Relaxed surfaces of Pt2AlGa2 (P-3m1)

Miller indices refer to the conventional cell with roughly a = 4.2 Å, c = 5.2 Å. A slab's termination, or an adsorbate's site, needn't be the most stable one. Unless it was free, the lattice is the bulk crystal's, which may come from another functional.

A (01-11) slab (3 Al, 6 Ga and 6 Pt atoms), relaxed in RPBE:
15
Lattice="4.3204 0 0 -2.1602 6.4625 0 0 0 22.2128" pbc="T T F"
Ga 2.16 3.754 7.381
Pt 0 5.172 7.709
Al 0 0.114 7.983
Pt 2.16 1.484 8.567
Ga 0 2.945 8.973
Ga 0 5.714 10.217
Pt 0 0.76 10.615
Al 2.16 2.166 11.106
Pt 0 3.572 11.598
Ga 2.16 5.081 11.995
Ga 0 1.388 13.239
Pt 2.16 2.849 13.646
Al 0 4.218 14.229
Pt 2.16 5.623 14.504
Ga 2.16 0.578 14.832

A (01-11) slab with O added as an adsorbate (6 Al, 12 Ga, 1 O and 12 Pt atoms), relaxed in RPBE with the first 16 atoms held:
31
Lattice="2.1602 6.4625 0 -8.6409 0 0 0 0 22.2128" pbc="T T F"
Ga -6.481 3.754 6.131
Ga -2.16 3.754 6.131
Pt -4.32 5.172 6.459
Pt 0 5.172 6.459
Al -4.32 0.114 6.733
Al 0 0.114 6.733
Pt -6.481 1.484 7.317
Pt -2.16 1.484 7.317
Ga -4.32 2.945 7.723
Ga 0 2.945 7.723
Ga -4.32 5.714 8.967
Ga 0 5.714 8.967
Pt -4.32 0.76 9.365
Pt 0 0.76 9.365
Al -6.481 2.166 9.856
Al -2.16 2.166 9.856
Pt 0.028 3.533 10.365
Pt -4.343 3.581 10.403
Ga -6.475 5.055 10.712
Ga -2.13 5.092 10.768
Ga -0.118 1.39 11.929
Ga -4.345 1.361 11.989
Pt -2.252 2.927 12.411
Pt -6.438 2.876 12.536
Al -0.033 4.187 12.931
Pt -1.974 5.646 13.249
Pt -6.671 5.667 13.165
Al -4.344 4.16 13.29
Ga -6.727 0.731 13.74
Ga -2.197 0.712 13.662
O -4.137 5.51 14.484

A (01-11) slab with O added as an adsorbate (6 Al, 12 Ga, 1 O and 12 Pt atoms), relaxed in RPBE with the first 16 atoms held:
31
Lattice="2.1602 6.4625 0 -8.6409 0 0 0 0 22.2128" pbc="T T F"
Ga -6.481 3.754 6.131
Ga -2.16 3.754 6.131
Pt -4.32 5.172 6.459
Pt 0 5.172 6.459
Al -4.32 0.114 6.733
Al 0 0.114 6.733
Pt -6.481 1.484 7.317
Pt -2.16 1.484 7.317
Ga -4.32 2.945 7.723
Ga 0 2.945 7.723
Ga -4.32 5.714 8.967
Ga 0 5.714 8.967
Pt -4.32 0.76 9.365
Pt 0 0.76 9.365
Al -6.481 2.166 9.856
Al -2.16 2.166 9.856
Pt -4.335 3.582 10.343
Pt -0.007 3.603 10.455
Ga -6.493 5.083 10.753
Ga -2.145 5.095 10.795
Ga 0.046 1.381 11.943
Ga -4.323 1.308 11.987
Pt -2.222 2.746 12.338
Pt -6.431 2.821 12.396
Al -4.33 4.236 12.896
Al 0.228 4.109 13.271
Pt -2.175 5.611 13.339
Pt -6.412 5.666 13.266
Ga -2.111 0.524 13.593
Ga -6.422 0.574 13.602
O -1.17 3.865 14.285

A (01-11) slab with CO added as an adsorbate (6 Al, 1 C, 12 Ga, 1 O and 12 Pt atoms), relaxed in RPBE with the first 16 atoms held:
32
Lattice="2.1602 6.4625 0 -8.6409 0 0 0 0 22.2128" pbc="T T F"
Ga -6.481 3.754 6.131
Ga -2.16 3.754 6.131
Pt -4.32 5.172 6.459
Pt 0 5.172 6.459
Al -4.32 0.114 6.733
Al 0 0.114 6.733
Pt -6.481 1.484 7.317
Pt -2.16 1.484 7.317
Ga -4.32 2.945 7.723
Ga 0 2.945 7.723
Ga -4.32 5.714 8.967
Ga 0 5.714 8.967
Pt -4.32 0.76 9.365
Pt 0 0.76 9.365
Al -6.481 2.166 9.856
Al -2.16 2.166 9.856
Pt -4.317 3.57 10.344
Pt -0.001 3.572 10.357
Ga -2.156 5.056 10.712
Ga -6.477 5.142 10.892
Ga -4.3 1.383 11.95
Ga -0.003 1.32 12.024
Pt -2.138 2.839 12.436
Pt -6.485 2.872 12.355
Al -4.307 4.221 12.937
Al 0.007 4.22 12.952
Pt -2.155 5.62 13.223
Ga -6.412 0.641 13.571
Ga -2.205 0.61 13.606
Pt -6.459 5.607 13.637
C -6.449 5.312 15.541
O -6.441 5.155 16.689

A (01-11) slab (6 Al, 12 Ga and 12 Pt atoms), relaxed in RPBE with the first 16 atoms held:
30
Lattice="2.1602 6.4625 0 -8.6409 0 0 0 0 22.2128" pbc="T T F"
Ga -6.481 3.754 6.131
Ga -2.16 3.754 6.131
Pt -4.32 5.172 6.459
Pt 0 5.172 6.459
Al -4.32 0.114 6.733
Al 0 0.114 6.733
Pt -6.481 1.484 7.317
Pt -2.16 1.484 7.317
Ga -4.32 2.945 7.723
Ga 0 2.945 7.723
Ga -4.32 5.714 8.967
Ga 0 5.714 8.967
Pt -4.32 0.76 9.365
Pt 0 0.76 9.365
Al -6.481 2.166 9.856
Al -2.16 2.166 9.856
Pt -4.321 3.568 10.361
Pt 0 3.568 10.36
Ga -2.159 5.076 10.75
Ga -6.479 5.077 10.751
Ga -4.315 1.374 11.992
Ga 0.004 1.373 11.992
Pt -6.476 2.837 12.409
Pt -2.155 2.838 12.41
Al -4.314 4.198 12.993
Al 0.006 4.197 12.993
Pt -6.476 5.613 13.266
Pt -2.154 5.612 13.265
Ga -6.475 0.582 13.606
Ga -2.155 0.582 13.61
